Relaxed structures from a DFT study of these cases:
- a 2-atom Mg cluster on W(110)
- a single Mg adatom on W(110)
- a 3-atom Mg cluster on W(110)
- a 4-atom Mg cluster on W(110)
- a 5-atom Mg cluster on W(110)
- a 6-atom Mg cluster on W(110)

They can include metastable forms and reference structures, such as a clean host or a free molecule. Learned potentials proposed many of the starting structures, and made any amorphous part.

A slab (Mg5W96), relaxed in r2SCAN+rVV10 with the first 48 atoms held:
101
Lattice="10.9521 -7.7443 0 7.3014 10.3257 0 0 0 25.2" pbc="T T F"
W 7.301 -5.163 2
W 10.039 -5.163 2
W 3.651 -2.581 2
W 6.389 -2.581 2
W 9.127 -2.581 2
W 11.865 -2.581 2
W 0 0 2
W 2.738 0 2
W 5.476 0 2
W 8.214 0 2
W 10.952 0 2
W 13.69 0 2
W 1.825 2.581 2
W 4.563 2.581 2
W 7.301 2.581 2
W 10.039 2.581 2
W 12.778 2.581 2
W 15.516 2.581 2
W 3.651 5.163 2
W 6.389 5.163 2
W 9.127 5.163 2
W 11.865 5.163 2
W 5.476 7.744 2
W 8.214 7.744 2
W 9.127 -6.454 4.236
W 5.476 -3.872 4.236
W 8.214 -3.872 4.236
W 10.952 -3.872 4.236
W 1.825 -1.291 4.236
W 4.563 -1.291 4.236
W 7.301 -1.291 4.236
W 10.039 -1.291 4.236
W 12.778 -1.291 4.236
W 0.913 1.291 4.236
W 3.651 1.291 4.236
W 6.389 1.291 4.236
W 9.127 1.291 4.236
W 11.865 1.291 4.236
W 14.603 1.291 4.236
W 2.738 3.872 4.236
W 5.476 3.872 4.236
W 8.214 3.872 4.236
W 10.952 3.872 4.236
W 13.69 3.872 4.236
W 4.563 6.454 4.236
W 7.301 6.454 4.236
W 10.039 6.454 4.236
W 6.389 9.035 4.236
W 7.303 -5.161 6.485
W 10.037 -5.158 6.473
W 6.386 -2.582 6.481
W 9.123 -2.579 6.48
W 11.86 -2.581 6.473
W 2.745 -0.005 6.478
W 5.477 -0.001 6.479
W 8.214 0.002 6.481
W 10.951 -0.002 6.485
W 13.69 0.001 6.474
W 16.426 0.002 6.482
W 1.828 2.58 6.454
W 4.57 2.577 6.478
W 7.304 2.582 6.482
W 10.04 2.582 6.483
W 12.774 2.584 6.469
W 15.515 2.582 6.474
W 3.652 5.165 6.472
W 6.391 5.163 6.481
W 9.127 5.163 6.482
W 11.864 5.162 6.483
W 8.214 7.742 6.482
W 10.952 7.741 6.482
W 7.3 10.324 6.472
W 5.474 -3.868 8.649
W 10.941 -3.864 8.643
W 4.569 -1.293 8.646
W 7.297 -1.288 8.646
W 0.955 1.333 8.618
W 6.393 1.287 8.646
W 9.123 1.291 8.649
W 2.713 3.818 8.618
W 8.21 3.872 8.646
W 10.96 3.866 8.648
W 10.038 6.458 8.646
W 9.169 -6.406 8.681
W 8.201 -3.861 8.653
W 1.835 -1.287 8.666
W 10.025 -1.283 8.653
W 12.747 -1.346 8.681
W 15.503 -1.306 8.687
W 3.673 1.275 8.661
W 11.851 1.28 8.657
W 14.595 1.296 8.66
W 17.351 1.308 8.687
W 5.476 3.861 8.666
W 13.695 3.889 8.657
W 7.311 6.447 8.658
Mg 0.126 0.033 10.925
Mg 3.66 5.034 10.925
Mg 13.462 0.148 10.967
Mg 15.3 2.747 10.966
Mg 5.572 7.676 11.018

A slab (Mg5W96), relaxed in r2SCAN+rVV10 with the first 48 atoms held:
101
Lattice="10.9521 -7.7443 0 7.3014 10.3257 0 0 0 25.2" pbc="T T F"
W 7.301 -5.163 2
W 10.039 -5.163 2
W 3.651 -2.581 2
W 6.389 -2.581 2
W 9.127 -2.581 2
W 11.865 -2.581 2
W 0 0 2
W 2.738 0 2
W 5.476 0 2
W 8.214 0 2
W 10.952 0 2
W 13.69 0 2
W 1.825 2.581 2
W 4.563 2.581 2
W 7.301 2.581 2
W 10.039 2.581 2
W 12.778 2.581 2
W 15.516 2.581 2
W 3.651 5.163 2
W 6.389 5.163 2
W 9.127 5.163 2
W 11.865 5.163 2
W 5.476 7.744 2
W 8.214 7.744 2
W 9.127 -6.454 4.236
W 5.476 -3.872 4.236
W 8.214 -3.872 4.236
W 10.952 -3.872 4.236
W 1.825 -1.291 4.236
W 4.563 -1.291 4.236
W 7.301 -1.291 4.236
W 10.039 -1.291 4.236
W 12.778 -1.291 4.236
W 0.913 1.291 4.236
W 3.651 1.291 4.236
W 6.389 1.291 4.236
W 9.127 1.291 4.236
W 11.865 1.291 4.236
W 14.603 1.291 4.236
W 2.738 3.872 4.236
W 5.476 3.872 4.236
W 8.214 3.872 4.236
W 10.952 3.872 4.236
W 13.69 3.872 4.236
W 4.563 6.454 4.236
W 7.301 6.454 4.236
W 10.039 6.454 4.236
W 6.389 9.035 4.236
W 10.949 -7.742 6.479
W 7.305 -5.161 6.471
W 10.038 -5.162 6.483
W 12.774 -5.16 6.48
W 3.651 -2.583 6.477
W 6.388 -2.578 6.473
W 9.129 -2.583 6.481
W 11.863 -2.582 6.48
W 2.739 0.006 6.478
W 5.476 0.005 6.475
W 8.219 0.003 6.47
W 10.954 -0.001 6.481
W 13.694 -0.003 6.48
W 4.562 2.583 6.482
W 7.296 2.579 6.471
W 10.039 2.577 6.475
W 12.776 2.575 6.478
W 15.519 2.579 6.479
W 3.652 5.164 6.48
W 6.386 5.164 6.481
W 9.127 5.16 6.473
W 11.864 5.165 6.476
W 5.477 7.744 6.483
W 8.21 7.743 6.471
W 11.857 -6.445 8.65
W 10.951 -3.871 8.644
W 13.688 -3.872 8.644
W 1.816 -1.263 8.631
W 7.333 -1.26 8.633
W 12.779 -1.291 8.644
W 6.387 1.296 8.647
W 9.128 1.285 8.647
W 14.611 1.282 8.65
W 8.183 3.841 8.633
W 13.7 3.844 8.63
W 16.423 3.873 8.648
W 4.564 6.452 8.645
W 6.394 9.034 8.648
W 8.208 -3.869 8.669
W 4.592 -1.255 8.688
W 10.05 -1.291 8.653
W 3.637 1.299 8.651
W 11.879 1.282 8.651
W 10.924 3.836 8.687
W 5.465 3.873 8.653
W 7.306 6.451 8.669
W 10.04 6.456 8.67
W 12.777 6.451 8.671
Mg 6.281 -2.506 10.997
Mg 3.186 -2.219 10.999
Mg 12.334 4.8 10.999
Mg 9.24 5.085 10.996
Mg 11.408 6.453 13.184

A slab (Mg5W96), relaxed in r2SCAN+rVV10 with the first 48 atoms held:
101
Lattice="10.9521 -7.7443 0 7.3014 10.3257 0 0 0 25.2" pbc="T T F"
W 7.301 -5.163 2
W 10.039 -5.163 2
W 3.651 -2.581 2
W 6.389 -2.581 2
W 9.127 -2.581 2
W 11.865 -2.581 2
W 0 0 2
W 2.738 0 2
W 5.476 0 2
W 8.214 0 2
W 10.952 0 2
W 13.69 0 2
W 1.825 2.581 2
W 4.563 2.581 2
W 7.301 2.581 2
W 10.039 2.581 2
W 12.778 2.581 2
W 15.516 2.581 2
W 3.651 5.163 2
W 6.389 5.163 2
W 9.127 5.163 2
W 11.865 5.163 2
W 5.476 7.744 2
W 8.214 7.744 2
W 9.127 -6.454 4.236
W 5.476 -3.872 4.236
W 8.214 -3.872 4.236
W 10.952 -3.872 4.236
W 1.825 -1.291 4.236
W 4.563 -1.291 4.236
W 7.301 -1.291 4.236
W 10.039 -1.291 4.236
W 12.778 -1.291 4.236
W 0.913 1.291 4.236
W 3.651 1.291 4.236
W 6.389 1.291 4.236
W 9.127 1.291 4.236
W 11.865 1.291 4.236
W 14.603 1.291 4.236
W 2.738 3.872 4.236
W 5.476 3.872 4.236
W 8.214 3.872 4.236
W 10.952 3.872 4.236
W 13.69 3.872 4.236
W 4.563 6.454 4.236
W 7.301 6.454 4.236
W 10.039 6.454 4.236
W 6.389 9.035 4.236
W 10.039 -5.168 6.475
W 3.652 -2.58 6.481
W 6.386 -2.58 6.481
W 9.127 -2.585 6.471
W 11.865 -2.58 6.476
W 0.003 -0.002 6.481
W 2.742 -0.003 6.481
W 5.478 -0.001 6.484
W 8.211 -0.002 6.472
W 10.952 -0.002 6.476
W 13.69 0.003 6.471
W 1.824 2.576 6.479
W 4.566 2.58 6.481
W 7.299 2.583 6.481
W 10.041 2.587 6.479
W 12.778 2.586 6.475
W 15.521 2.584 6.47
W 3.654 5.164 6.472
W 6.387 5.164 6.484
W 9.123 5.165 6.481
W 11.862 5.165 6.481
W 14.597 5.16 6.47
W 5.479 7.743 6.482
W 8.213 7.743 6.481
W 8.182 -3.904 8.633
W 1.828 -1.292 8.645
W 4.565 -1.291 8.645
W 6.394 1.288 8.648
W 9.12 1.315 8.636
W 14.635 1.323 8.633
W 2.745 3.848 8.636
W 5.471 3.874 8.648
W 8.208 3.879 8.65
W 13.688 3.879 8.647
W 16.431 3.865 8.647
W 7.301 6.454 8.645
W 10.037 6.455 8.645
W 10.922 -3.912 8.682
W 7.308 -1.296 8.67
W 10.04 -1.289 8.671
W 12.777 -1.292 8.671
W 15.509 -1.285 8.67
W 0.926 1.281 8.653
W 3.657 1.284 8.65
W 11.895 1.331 8.682
W 10.939 3.882 8.652
W 12.768 6.456 8.654
W 6.399 9.033 8.654
Mg 12.291 -2.919 10.99
Mg 9.202 -2.646 10.99
Mg 13.614 0.067 10.991
Mg 10.525 0.337 10.991
Mg 11.411 -1.289 13.222

A slab (Mg5W96), relaxed in RPBE with the first 48 atoms held:
101
Lattice="11.0765 -7.8323 0 7.3843 10.443 0 0 0 25.4863" pbc="T T F"
W 7.384 -5.222 2.023
W 10.153 -5.222 2.023
W 3.692 -2.61 2.023
W 6.462 -2.61 2.023
W 9.231 -2.61 2.023
W 12 -2.61 2.023
W 0 0 2.023
W 2.769 0 2.023
W 5.538 0 2.023
W 8.307 0 2.023
W 11.076 0 2.023
W 13.846 0 2.023
W 1.846 2.61 2.023
W 4.615 2.61 2.023
W 7.384 2.61 2.023
W 10.153 2.61 2.023
W 12.923 2.61 2.023
W 15.692 2.61 2.023
W 3.693 5.222 2.023
W 6.462 5.222 2.023
W 9.231 5.222 2.023
W 12 5.222 2.023
W 5.538 7.832 2.023
W 8.307 7.832 2.023
W 9.231 -6.527 4.284
W 5.538 -3.916 4.284
W 8.307 -3.916 4.284
W 11.076 -3.916 4.284
W 1.846 -1.306 4.284
W 4.615 -1.306 4.284
W 7.384 -1.306 4.284
W 10.153 -1.306 4.284
W 12.923 -1.306 4.284
W 0.923 1.306 4.284
W 3.692 1.306 4.284
W 6.462 1.306 4.284
W 9.231 1.306 4.284
W 12 1.306 4.284
W 14.769 1.306 4.284
W 2.769 3.916 4.284
W 5.538 3.916 4.284
W 8.307 3.916 4.284
W 11.076 3.916 4.284
W 13.846 3.916 4.284
W 4.615 6.527 4.284
W 7.384 6.527 4.284
W 10.153 6.527 4.284
W 6.462 9.138 4.284
W 10.152 -5.217 6.543
W 11.995 -2.611 6.544
W 13.844 0 6.545
W 16.611 0.003 6.548
W 1.848 2.609 6.524
W 12.918 2.614 6.545
W 15.691 2.612 6.545
W 3.692 5.223 6.542
W 7.383 10.442 6.542
W 7.388 -5.22 6.559
W 6.459 -2.612 6.554
W 9.227 -2.608 6.552
W 2.776 -0.004 6.551
W 5.54 -0.001 6.551
W 8.308 0.003 6.554
W 11.076 -0.004 6.559
W 4.621 2.606 6.551
W 7.386 2.613 6.556
W 10.156 2.611 6.557
W 6.464 5.221 6.554
W 9.23 5.222 6.557
W 12 5.219 6.557
W 8.308 7.83 6.554
W 11.075 7.83 6.556
W 5.539 -3.912 8.739
W 8.297 -3.904 8.743
W 11.067 -3.91 8.731
W 4.619 -1.307 8.738
W 7.38 -1.302 8.738
W 10.138 -1.3 8.743
W 0.961 1.345 8.714
W 3.713 1.291 8.748
W 6.464 1.302 8.738
W 9.227 1.303 8.739
W 14.762 1.31 8.75
W 2.745 3.867 8.714
W 8.3 3.916 8.738
W 11.086 3.909 8.739
W 10.151 6.534 8.737
W 9.272 -6.484 8.777
W 12.896 -1.358 8.777
W 1.855 -1.299 8.762
W 15.682 -1.317 8.771
W 11.985 1.292 8.753
W 17.545 1.319 8.771
W 5.535 3.906 8.762
W 13.854 3.934 8.753
W 7.394 6.52 8.751
Mg 0.109 0.019 11.059
Mg 13.61 0.165 11.106
Mg 15.459 2.778 11.106
Mg 3.71 5.114 11.059
Mg 5.64 7.76 11.149

A slab (Mg5W96), relaxed in PBEsol with the first 48 atoms held:
101
Lattice="10.9275 -7.7269 0 7.285 10.3025 0 0 0 25.1433" pbc="T T F"
W 7.285 -5.151 1.995
W 10.017 -5.151 1.995
W 3.643 -2.575 1.995
W 6.375 -2.575 1.995
W 9.106 -2.575 1.995
W 11.838 -2.575 1.995
W 0 0 1.995
W 2.732 0 1.995
W 5.464 0 1.995
W 8.195 0 1.995
W 10.927 0 1.995
W 13.659 0 1.995
W 1.821 2.575 1.995
W 4.553 2.575 1.995
W 7.285 2.575 1.995
W 10.017 2.575 1.995
W 12.749 2.575 1.995
W 15.481 2.575 1.995
W 3.643 5.151 1.995
W 6.375 5.151 1.995
W 9.106 5.151 1.995
W 11.838 5.151 1.995
W 5.464 7.727 1.995
W 8.195 7.727 1.995
W 9.106 -6.439 4.227
W 5.464 -3.863 4.227
W 8.195 -3.863 4.227
W 10.927 -3.863 4.227
W 1.821 -1.288 4.227
W 4.553 -1.288 4.227
W 7.285 -1.288 4.227
W 10.017 -1.288 4.227
W 12.749 -1.288 4.227
W 0.911 1.288 4.227
W 3.643 1.288 4.227
W 6.375 1.288 4.227
W 9.106 1.288 4.227
W 11.838 1.288 4.227
W 14.57 1.288 4.227
W 2.732 3.863 4.227
W 5.464 3.863 4.227
W 8.195 3.863 4.227
W 10.927 3.863 4.227
W 13.659 3.863 4.227
W 4.553 6.439 4.227
W 7.285 6.44 4.227
W 10.017 6.44 4.227
W 6.375 9.015 4.227
W 1.823 2.574 6.431
W 7.287 -5.149 6.466
W 10.015 -5.146 6.452
W 6.372 -2.577 6.462
W 9.103 -2.573 6.461
W 11.832 -2.576 6.452
W 2.739 -0.005 6.458
W 5.465 -0.001 6.459
W 8.196 0.003 6.462
W 10.926 -0.003 6.466
W 13.658 0 6.453
W 16.388 0.002 6.458
W 4.56 2.571 6.458
W 7.287 2.577 6.464
W 10.018 2.577 6.465
W 12.744 2.579 6.453
W 15.48 2.577 6.453
W 11.838 5.15 6.464
W 3.643 5.153 6.451
W 6.377 5.151 6.462
W 9.106 5.151 6.465
W 8.197 7.724 6.462
W 10.926 7.725 6.464
W 7.284 10.301 6.451
W 5.464 -3.86 8.621
W 8.184 -3.852 8.627
W 10.917 -3.856 8.616
W 1.83 -1.283 8.642
W 4.557 -1.289 8.62
W 7.282 -1.286 8.619
W 10.003 -1.281 8.627
W 0.951 1.328 8.591
W 3.664 1.272 8.63
W 6.377 1.285 8.62
W 9.103 1.286 8.621
W 11.823 1.276 8.631
W 14.564 1.292 8.629
W 2.708 3.813 8.591
W 5.462 3.854 8.642
W 8.19 3.864 8.621
W 10.935 3.858 8.623
W 13.665 3.881 8.631
W 7.294 6.433 8.632
W 10.015 6.444 8.621
W 9.147 -6.396 8.653
W 12.722 -1.34 8.653
W 15.469 -1.3 8.651
W 17.31 1.303 8.651
Mg 0.122 0.025 10.894
Mg 13.421 0.158 10.937
Mg 15.253 2.748 10.937
Mg 3.659 5.029 10.894
Mg 5.569 7.653 10.978

A slab (Mg5W96), relaxed in RPBE with the first 48 atoms held:
101
Lattice="11.0765 -7.8323 0 7.3843 10.443 0 0 0 25.4863" pbc="T T F"
W 7.384 -5.222 2.023
W 10.153 -5.222 2.023
W 3.692 -2.61 2.023
W 6.462 -2.61 2.023
W 9.231 -2.61 2.023
W 12 -2.61 2.023
W 0 0 2.023
W 2.769 0 2.023
W 5.538 0 2.023
W 8.307 0 2.023
W 11.076 0 2.023
W 13.846 0 2.023
W 1.846 2.61 2.023
W 4.615 2.61 2.023
W 7.384 2.61 2.023
W 10.153 2.61 2.023
W 12.923 2.61 2.023
W 15.692 2.61 2.023
W 3.693 5.222 2.023
W 6.462 5.222 2.023
W 9.231 5.222 2.023
W 12 5.222 2.023
W 5.538 7.832 2.023
W 8.307 7.832 2.023
W 9.231 -6.527 4.284
W 5.538 -3.916 4.284
W 8.307 -3.916 4.284
W 11.076 -3.916 4.284
W 1.846 -1.306 4.284
W 4.615 -1.306 4.284
W 7.384 -1.306 4.284
W 10.153 -1.306 4.284
W 12.923 -1.306 4.284
W 0.923 1.306 4.284
W 3.692 1.306 4.284
W 6.462 1.306 4.284
W 9.231 1.306 4.284
W 12 1.306 4.284
W 14.769 1.306 4.284
W 2.769 3.916 4.284
W 5.538 3.916 4.284
W 8.307 3.916 4.284
W 11.076 3.916 4.284
W 13.846 3.916 4.284
W 4.615 6.527 4.284
W 7.384 6.527 4.284
W 10.153 6.527 4.284
W 6.462 9.138 4.284
W 7.388 -5.218 6.543
W 3.693 -2.612 6.548
W 6.46 -2.606 6.546
W 5.539 0.004 6.548
W 8.313 0.003 6.543
W 7.379 2.607 6.543
W 10.152 2.607 6.548
W 9.231 5.217 6.547
W 11.998 5.223 6.548
W 8.304 7.829 6.544
W 11.074 -7.831 6.553
W 10.151 -5.221 6.556
W 12.918 -5.219 6.553
W 9.232 -2.611 6.555
W 11.998 -2.612 6.553
W 2.772 0.006 6.55
W 11.078 -0.001 6.554
W 13.85 -0.002 6.553
W 4.614 2.612 6.554
W 12.92 2.605 6.551
W 15.694 2.609 6.553
W 3.694 5.223 6.553
W 6.459 5.222 6.555
W 5.541 7.832 6.556
W 11.994 -6.517 8.741
W 11.077 -3.913 8.736
W 13.841 -3.913 8.737
W 1.838 -1.273 8.723
W 7.411 -1.278 8.732
W 10.163 -1.307 8.742
W 12.927 -1.308 8.736
W 3.679 1.316 8.741
W 6.461 1.309 8.738
W 9.23 1.302 8.738
W 12.012 1.295 8.741
W 14.774 1.296 8.741
W 5.529 3.918 8.742
W 8.28 3.888 8.732
W 13.854 3.884 8.723
W 16.608 3.919 8.738
W 4.614 6.524 8.737
W 6.468 9.136 8.738
W 8.301 -3.911 8.76
W 4.64 -1.275 8.785
W 11.052 3.885 8.785
W 7.391 6.521 8.761
W 10.158 6.533 8.761
W 12.919 6.522 8.76
Mg 6.294 -2.538 11.129
Mg 3.146 -2.196 11.144
Mg 12.536 4.815 11.142
Mg 9.386 5.157 11.131
Mg 11.529 6.525 13.323

A slab (Mg5W96), relaxed in PBEsol with the first 48 atoms held:
101
Lattice="10.9275 -7.7269 0 7.285 10.3025 0 0 0 25.1433" pbc="T T F"
W 7.285 -5.151 1.995
W 10.017 -5.151 1.995
W 3.643 -2.575 1.995
W 6.375 -2.575 1.995
W 9.106 -2.575 1.995
W 11.838 -2.575 1.995
W 0 0 1.995
W 2.732 0 1.995
W 5.464 0 1.995
W 8.195 0 1.995
W 10.927 0 1.995
W 13.659 0 1.995
W 1.821 2.575 1.995
W 4.553 2.575 1.995
W 7.285 2.575 1.995
W 10.017 2.575 1.995
W 12.749 2.575 1.995
W 15.481 2.575 1.995
W 3.643 5.151 1.995
W 6.375 5.151 1.995
W 9.106 5.151 1.995
W 11.838 5.151 1.995
W 5.464 7.727 1.995
W 8.195 7.727 1.995
W 9.106 -6.439 4.227
W 5.464 -3.863 4.227
W 8.195 -3.863 4.227
W 10.927 -3.863 4.227
W 1.821 -1.288 4.227
W 4.553 -1.288 4.227
W 7.285 -1.288 4.227
W 10.017 -1.288 4.227
W 12.749 -1.288 4.227
W 0.911 1.288 4.227
W 3.643 1.288 4.227
W 6.375 1.288 4.227
W 9.106 1.288 4.227
W 11.838 1.288 4.227
W 14.57 1.288 4.227
W 2.732 3.863 4.227
W 5.464 3.863 4.227
W 8.195 3.863 4.227
W 10.927 3.863 4.227
W 13.659 3.863 4.227
W 4.553 6.439 4.227
W 7.285 6.44 4.227
W 10.017 6.44 4.227
W 6.375 9.015 4.227
W 10.925 -7.725 6.462
W 10.014 -5.151 6.464
W 7.289 -5.148 6.454
W 12.745 -5.15 6.461
W 3.644 -2.576 6.458
W 6.373 -2.572 6.454
W 9.109 -2.577 6.463
W 11.837 -2.577 6.46
W 2.734 0.006 6.459
W 5.465 0.004 6.456
W 8.202 0.004 6.451
W 10.929 -0.001 6.462
W 13.664 -0.002 6.461
W 4.552 2.576 6.463
W 7.279 2.572 6.451
W 10.016 2.572 6.456
W 12.746 2.57 6.459
W 15.483 2.574 6.462
W 9.107 5.147 6.454
W 3.644 5.152 6.46
W 6.372 5.153 6.463
W 11.837 5.152 6.458
W 5.466 7.726 6.465
W 8.192 7.724 6.454
W 9.102 -6.437 8.622
W 11.832 -6.429 8.623
W 8.19 -3.858 8.643
W 10.927 -3.861 8.619
W 13.656 -3.862 8.617
W 1.812 -1.258 8.607
W 7.316 -1.258 8.61
W 10.028 -1.29 8.625
W 12.752 -1.289 8.617
W 3.629 1.297 8.623
W 6.373 1.293 8.621
W 9.108 1.283 8.621
W 11.851 1.278 8.623
W 14.576 1.278 8.623
W 8.165 3.833 8.61
W 13.669 3.833 8.606
W 5.452 3.865 8.625
W 4.553 6.437 8.619
W 7.291 6.434 8.643
W 10.02 6.44 8.641
W 12.746 6.438 8.641
W 6.378 9.013 8.622
W 4.58 -1.255 8.66
W 10.901 3.831 8.661
Mg 6.266 -2.502 10.956
Mg 3.152 -2.192 10.967
Mg 12.329 4.766 10.966
Mg 9.214 5.078 10.957
Mg 11.383 6.438 13.136

A slab (Mg6W96), relaxed in r2SCAN+rVV10 with the first 48 atoms held:
102
Lattice="10.9521 -7.7443 0 7.3014 10.3257 0 0 0 25.2" pbc="T T F"
W 7.301 -5.163 2
W 10.039 -5.163 2
W 3.651 -2.581 2
W 6.389 -2.581 2
W 9.127 -2.581 2
W 11.865 -2.581 2
W 0 0 2
W 2.738 0 2
W 5.476 0 2
W 8.214 0 2
W 10.952 0 2
W 13.69 0 2
W 1.825 2.581 2
W 4.563 2.581 2
W 7.301 2.581 2
W 10.039 2.581 2
W 12.778 2.581 2
W 15.516 2.581 2
W 3.651 5.163 2
W 6.389 5.163 2
W 9.127 5.163 2
W 11.865 5.163 2
W 5.476 7.744 2
W 8.214 7.744 2
W 9.127 -6.454 4.236
W 5.476 -3.872 4.236
W 8.214 -3.872 4.236
W 10.952 -3.872 4.236
W 1.825 -1.291 4.236
W 4.563 -1.291 4.236
W 7.301 -1.291 4.236
W 10.039 -1.291 4.236
W 12.778 -1.291 4.236
W 0.913 1.291 4.236
W 3.651 1.291 4.236
W 6.389 1.291 4.236
W 9.127 1.291 4.236
W 11.865 1.291 4.236
W 14.603 1.291 4.236
W 2.738 3.872 4.236
W 5.476 3.872 4.236
W 8.214 3.872 4.236
W 10.952 3.872 4.236
W 13.69 3.872 4.236
W 4.563 6.454 4.236
W 7.301 6.454 4.236
W 10.039 6.454 4.236
W 6.389 9.035 4.236
W 7.299 -5.161 6.468
W 10.041 -5.168 6.459
W 6.382 -2.575 6.477
W 9.125 -2.576 6.459
W 11.867 -2.584 6.468
W 0.002 -0.002 6.484
W 2.739 -0.002 6.48
W 5.476 0.002 6.48
W 8.212 0.002 6.484
W 10.952 0.003 6.472
W 13.686 0 6.477
W 1.831 2.575 6.477
W 4.566 2.582 6.482
W 7.302 2.584 6.482
W 10.038 2.586 6.477
W 12.782 2.582 6.477
W 15.515 2.579 6.472
W 3.654 5.16 6.477
W 6.391 5.162 6.479
W 9.125 5.164 6.479
W 11.861 5.166 6.477
W 5.478 7.74 6.477
W 8.214 7.742 6.482
W 10.95 7.743 6.482
W 10.933 -3.925 8.621
W 8.233 -3.82 8.62
W 1.829 -1.291 8.647
W 4.557 -1.285 8.646
W 3.657 1.285 8.646
W 6.385 1.291 8.647
W 5.47 3.868 8.646
W 8.218 3.866 8.644
W 10.94 3.887 8.647
W 4.576 6.438 8.646
W 7.298 6.459 8.644
W 10.046 6.458 8.645
W 9.155 -6.399 8.669
W 5.477 -3.856 8.668
W 7.28 -1.274 8.658
W 10.011 -1.346 8.669
W 12.766 -1.309 8.678
W 0.934 1.274 8.658
W 9.118 1.286 8.663
W 11.862 1.302 8.672
W 14.606 1.279 8.673
W 2.738 3.857 8.668
W 13.702 3.89 8.678
W 6.397 9.039 8.662
Mg 7.248 -5.036 10.93
Mg 11.922 -2.712 10.93
Mg 13.809 -0.114 11.018
Mg 10.757 0.145 10.968
Mg 15.716 2.433 10.968
Mg 12.665 2.689 11.019

A slab (Mg6W96), relaxed in r2SCAN+rVV10 with the first 48 atoms held:
102
Lattice="10.9521 -7.7443 0 7.3014 10.3257 0 0 0 25.2" pbc="T T F"
W 7.301 -5.163 2
W 10.039 -5.163 2
W 3.651 -2.581 2
W 6.389 -2.581 2
W 9.127 -2.581 2
W 11.865 -2.581 2
W 0 0 2
W 2.738 0 2
W 5.476 0 2
W 8.214 0 2
W 10.952 0 2
W 13.69 0 2
W 1.825 2.581 2
W 4.563 2.581 2
W 7.301 2.581 2
W 10.039 2.581 2
W 12.778 2.581 2
W 15.516 2.581 2
W 3.651 5.163 2
W 6.389 5.163 2
W 9.127 5.163 2
W 11.865 5.163 2
W 5.476 7.744 2
W 8.214 7.744 2
W 9.127 -6.454 4.236
W 5.476 -3.872 4.236
W 8.214 -3.872 4.236
W 10.952 -3.872 4.236
W 1.825 -1.291 4.236
W 4.563 -1.291 4.236
W 7.301 -1.291 4.236
W 10.039 -1.291 4.236
W 12.778 -1.291 4.236
W 0.913 1.291 4.236
W 3.651 1.291 4.236
W 6.389 1.291 4.236
W 9.127 1.291 4.236
W 11.865 1.291 4.236
W 14.603 1.291 4.236
W 2.738 3.872 4.236
W 5.476 3.872 4.236
W 8.214 3.872 4.236
W 10.952 3.872 4.236
W 13.69 3.872 4.236
W 4.563 6.454 4.236
W 7.301 6.454 4.236
W 10.039 6.454 4.236
W 6.389 9.035 4.236
W 7.301 -5.161 6.483
W 10.036 -5.162 6.477
W 6.389 -2.582 6.481
W 9.123 -2.579 6.479
W 11.863 -2.578 6.477
W 0.001 0 6.472
W 2.738 -0.002 6.472
W 5.477 -0.001 6.471
W 8.214 0 6.481
W 10.95 0 6.483
W 13.686 0.002 6.482
W 16.426 0.001 6.459
W 1.828 2.579 6.479
W 4.565 2.582 6.473
W 7.304 2.583 6.484
W 10.04 2.579 6.481
W 12.777 2.581 6.479
W 15.512 2.585 6.482
W 3.651 5.163 6.472
W 6.394 5.164 6.474
W 9.13 5.161 6.481
W 11.867 5.164 6.481
W 8.215 7.739 6.474
W 10.951 7.741 6.484
W 8.213 -3.874 8.647
W 10.932 -3.858 8.637
W 7.294 -1.285 8.647
W 10.041 -1.289 8.647
W 15.543 -1.238 8.635
W 17.3 1.247 8.635
W 9.131 1.292 8.649
W 11.861 1.291 8.645
W 10.956 3.869 8.647
W 13.689 3.875 8.645
W 12.778 6.449 8.649
W 4.562 -1.308 8.652
W 12.776 -1.285 8.673
W 0.909 1.286 8.679
W 3.649 1.292 8.662
W 6.404 1.298 8.653
W 14.584 1.304 8.665
W 2.741 3.877 8.679
W 5.512 3.925 8.677
W 8.231 3.867 8.657
W 16.423 3.872 8.673
W 7.311 6.447 8.65
W 10.05 6.439 8.657
W 9.089 8.983 8.677
Mg 12.502 -4.968 10.987
Mg 14.591 -2.498 10.951
Mg 2.992 -0.187 10.98
Mg 4.819 2.405 10.98
Mg 18.175 2.564 10.951
Mg 2.939 1.781 13.338
